Relaxed structures: Fm-3m K2S(110) on R-3m RbHoSe2(10-14)

3 cells of K2S(110) on 3 of RbHoSe2(10-14), with [1-1-2] along [20-2-1]; the film is strained by +2.6% and −1.8% in the plane and −0.1% along its normal. The learned potential PET-MAD placed the film on the substrate, for up to three pairs of terminations. DFT then relaxed up to 6 Å on each side of the interface, with the rest of the substrate held and the rest of the film rigid, and the same atoms of each slab alone.

The interface (18 Ho, 42 K, 18 Rb, 21 S and 36 Se atoms), relaxed in r2SCAN+rVV10:
135
Lattice="0 9.2543 0 -12.5285 0 0 0 0 48" pbc="T T F"
Se -12.527 2.468 6.831
Se -8.351 2.468 6.831
Se -4.175 2.468 6.831
Rb -10.435 8.978 6.82
Rb -6.259 8.978 6.82
Rb -2.083 8.978 6.82
Ho -10.442 4.283 7.318
Ho -6.266 4.283 7.318
Ho -2.09 4.283 7.318
Se -8.353 6.285 7.28
Se -4.177 6.285 7.28
Se 0 6.285 7.28
Rb -8.352 1.654 10.147
Rb -4.176 1.654 10.147
Rb 0.001 1.654 10.147
Se -10.441 4.351 10.078
Se -6.265 4.351 10.078
Se -2.089 4.351 10.078
Ho -8.354 6.362 10.164
Ho -4.178 6.362 10.164
Ho -0.002 6.362 10.164
Se -10.442 8.289 10.373
Se -6.266 8.289 10.373
Se -2.089 8.289 10.373
Se -8.352 6.275 13.075
Se -4.176 6.275 13.075
Se 0 6.275 13.075
Rb -10.441 3.6 13.295
Rb -6.264 3.6 13.295
Rb -2.088 3.6 13.295
Ho -10.441 8.228 13.295
Ho -6.264 8.228 13.295
Ho -2.088 8.228 13.295
Se -8.352 0.926 13.515
Se -4.176 0.926 13.515
Se 0 0.926 13.515
Se -10.441 8.159 16.161
Se -6.264 8.159 16.161
Se -2.088 8.159 16.161
Ho -8.352 0.858 16.382
Ho -4.176 0.858 16.382
Ho 0 0.858 16.382
Rb -8.352 5.485 16.382
Rb -4.176 5.485 16.382
Rb 0 5.485 16.382
Se -10.441 2.811 16.602
Se -6.264 2.811 16.602
Se -2.088 2.811 16.602
Se -12.518 0.81 19.236
Se -8.393 0.792 19.267
Se -4.149 0.795 19.264
Ho -6.298 2.694 19.44
Rb -2.074 7.39 19.379
Ho -2.035 2.745 19.476
Ho -10.464 2.827 19.512
Se -4.191 4.701 19.498
Rb -10.412 7.315 19.493
Se -0.025 4.733 19.743
Rb -6.303 7.397 19.653
Se -8.319 4.641 19.828
Ho -4.149 4.713 22.162
Se -6.106 2.638 22.273
Rb -0.001 0.027 22.365
Se -10.623 2.735 22.369
Se -2.105 2.827 22.501
Rb -8.406 0.204 22.558
Se -2.194 6.694 22.625
Rb -4.17 0.023 22.735
Ho -8.295 4.372 22.82
Ho -0.035 4.927 22.803
Se -10.235 6.604 22.817
Se -6.191 6.302 23.247
S -8.34 3.167 25.358
K -11.4 2.521 25.501
K -5.217 2.653 25.5
S -0.193 5.323 25.526
K -3.424 5.929 25.577
K -7.056 8.392 25.585
K -1.213 8.461 25.625
K -9.724 5.893 25.825
S -4.17 8.981 26.015
S -12.437 1.036 28.13
K -9.259 1.218 28.094
K -7.314 4.349 28.13
K -1.077 4.086 28.174
S -4.208 4.272 28.228
S -8.407 7.391 28.243
K -3.095 1.268 28.322
K -11.559 7.296 28.263
K -5.202 7.307 28.369
K -11.5 2.707 30.807
S -8.345 2.699 30.809
K -5.191 2.687 30.807
S -12.521 5.784 30.809
K -9.367 5.772 30.807
K -3.148 5.792 30.807
K -7.324 8.877 30.807
S -4.168 8.868 30.809
K -1.015 8.857 30.807
K -9.367 1.145 33.408
S -12.521 1.157 33.41
K -3.148 1.165 33.408
K -7.324 4.25 33.408
S -4.168 4.241 33.41
K -1.015 4.23 33.408
K -11.5 7.334 33.408
S -8.345 7.326 33.41
K -5.191 7.314 33.408
K -11.5 2.707 36.009
S -8.345 2.699 36.011
K -5.191 2.687 36.009
S -12.521 5.784 36.011
K -9.367 5.772 36.009
K -3.148 5.792 36.009
K -7.324 8.877 36.009
S -4.168 8.868 36.011
K -1.015 8.857 36.009
K -9.377 1.129 38.55
K -1.024 4.214 38.55
K -5.201 7.298 38.55
K -3.136 1.184 38.554
K -7.312 4.268 38.554
K -11.489 7.353 38.554
S -12.523 1.157 38.673
S -4.171 4.242 38.673
S -8.347 7.327 38.673
S -8.343 2.695 41.005
S -12.519 5.78 41.005
S -4.167 8.865 41.005
K -5.251 2.556 41.178
K -11.436 2.837 41.18
K -9.428 5.64 41.178
K -3.083 5.922 41.18
K -1.075 8.725 41.178
K -7.259 9.006 41.18

The strained slab of Fm-3m K2S(110) alone (42 K and 21 S atoms), relaxed in r2SCAN+rVV10:
63
Lattice="0 9.2543 0 -12.5285 0 0 0 0 28.8" pbc="T T F"
K -5.254 2.561 6.633
K -11.448 2.836 6.631
K -9.433 5.647 6.643
K -3.093 5.926 6.632
K -1.076 8.726 6.635
K -7.266 9.015 6.642
S -8.352 2.698 6.815
S 0 5.782 6.812
S -4.17 8.873 6.806
S -0.001 1.159 9.136
S -4.175 4.246 9.135
S -8.349 7.332 9.14
K -9.386 1.121 9.262
K -3.139 1.195 9.253
K -1.031 4.21 9.26
K -7.315 4.276 9.254
K -5.204 7.297 9.255
K -11.489 7.363 9.252
K -11.504 2.71 11.796
S -8.349 2.702 11.798
K -5.195 2.691 11.796
S -12.525 5.787 11.798
K -9.371 5.775 11.796
K -3.152 5.795 11.796
K -7.328 8.88 11.796
S -4.172 8.872 11.798
K -1.019 8.86 11.796
K -9.371 1.148 14.397
S -12.525 1.16 14.399
K -3.152 1.168 14.397
S -4.172 4.245 14.399
K -1.019 4.233 14.397
K -7.328 4.253 14.397
K -11.504 7.338 14.397
S -8.349 7.329 14.399
K -5.195 7.318 14.397
K -11.504 2.71 16.998
S -8.349 2.702 17
K -5.195 2.691 16.998
S -12.525 5.787 17
K -9.371 5.775 16.998
K -3.152 5.795 16.998
K -7.328 8.88 16.998
S -4.172 8.872 17
K -1.019 8.86 16.998
K -9.381 1.132 19.539
K -3.14 1.187 19.543
K -1.028 4.217 19.539
K -7.316 4.271 19.543
K -5.205 7.302 19.539
K -11.493 7.356 19.543
S -12.527 1.161 19.662
S -4.175 4.245 19.662
S -8.351 7.33 19.662
S -8.347 2.698 21.994
S -12.523 5.783 21.994
S -4.171 8.868 21.994
K -5.255 2.559 22.167
K -11.44 2.84 22.169
K -9.431 5.644 22.167
K -3.087 5.925 22.169
K -1.079 8.728 22.167
K -7.263 9.009 22.169
